Relaxed structures: Mo(110) on SnO(001) (litharge structure)

The metal film is strained to fit the substrate, and the learned potential PET-MAD placed it. DFT then relaxed the substrate's upper half and the film's two nearest planes, with the rest of the film rigid.

The substrate's slab alone (20 O and 20 Sn atoms), relaxed in r2SCAN+rVV10:
40
Lattice="3.7928 3.7928 0 -7.5857 11.3785 0 0 0 27.5559" pbc="T T F"
Sn 0 1.896 5.5
Sn -3.793 5.689 5.5
Sn 0 5.689 5.5
Sn -3.793 9.482 5.5
Sn -3.793 13.275 5.5
O 0 0 6.658
O 1.896 1.896 6.658
O 0 3.792 6.658
O -1.897 5.689 6.658
O 1.896 5.689 6.658
O -3.793 7.585 6.658
O 0 7.585 6.658
O -5.689 9.482 6.658
O -1.897 9.482 6.658
O -3.793 11.378 6.658
Sn -1.896 3.793 7.811
Sn 1.896 3.793 7.811
Sn -1.896 7.586 7.811
Sn -5.689 11.379 7.811
Sn -1.896 11.379 7.811
Sn 0 1.896 10.278
Sn -3.793 5.689 10.278
Sn 0 5.689 10.278
Sn -3.793 9.482 10.278
Sn -3.793 13.275 10.278
O 0 0 11.431
O 1.896 1.896 11.431
O 0 3.792 11.431
O -1.897 5.689 11.431
O 1.896 5.689 11.431
O -3.793 7.585 11.431
O 0 7.585 11.431
O -5.69 9.482 11.431
O -1.897 9.482 11.431
O -3.793 11.378 11.431
Sn -1.897 3.792 12.588
Sn 1.896 3.792 12.588
Sn -1.897 7.585 12.588
Sn -5.69 11.378 12.588
Sn -1.897 11.378 12.588

The strained film alone (40 Mo atoms), relaxed in r2SCAN+rVV10:
40
Lattice="3.7928 3.7928 0 -7.5857 11.3785 0 0 0 27.5559" pbc="T T F"
Mo -0.332 2.291 14.889
Mo 2.702 3.429 14.889
Mo 0.426 4.946 14.889
Mo -1.849 6.463 14.889
Mo 1.185 7.601 14.889
Mo -4.125 7.98 14.889
Mo -1.091 9.118 14.889
Mo -3.366 10.635 14.889
Mo -5.642 12.153 14.889
Mo -2.608 13.29 14.889
Mo 1.182 2.865 16.995
Mo -1.094 4.382 16.995
Mo 1.941 5.52 16.995
Mo -3.369 5.899 16.995
Mo -0.335 7.037 16.995
Mo -2.611 8.554 16.995
Mo -4.887 10.071 16.995
Mo -1.852 11.209 16.995
Mo -7.162 11.588 16.995
Mo -4.128 12.726 16.995
Mo -0.339 2.296 19.219
Mo 2.695 3.433 19.219
Mo 0.419 4.951 19.219
Mo -1.856 6.468 19.219
Mo 1.178 7.605 19.219
Mo -4.132 7.985 19.219
Mo -1.098 9.123 19.219
Mo -3.373 10.64 19.219
Mo -5.649 12.157 19.219
Mo -2.615 13.295 19.219
Mo 1.178 2.864 21.442
Mo -1.098 4.382 21.442
Mo 1.937 5.519 21.442
Mo -3.373 5.899 21.442
Mo -0.339 7.037 21.442
Mo -2.615 8.554 21.442
Mo -4.89 10.071 21.442
Mo -1.856 11.209 21.442
Mo -7.166 11.588 21.442
Mo -4.132 12.726 21.442
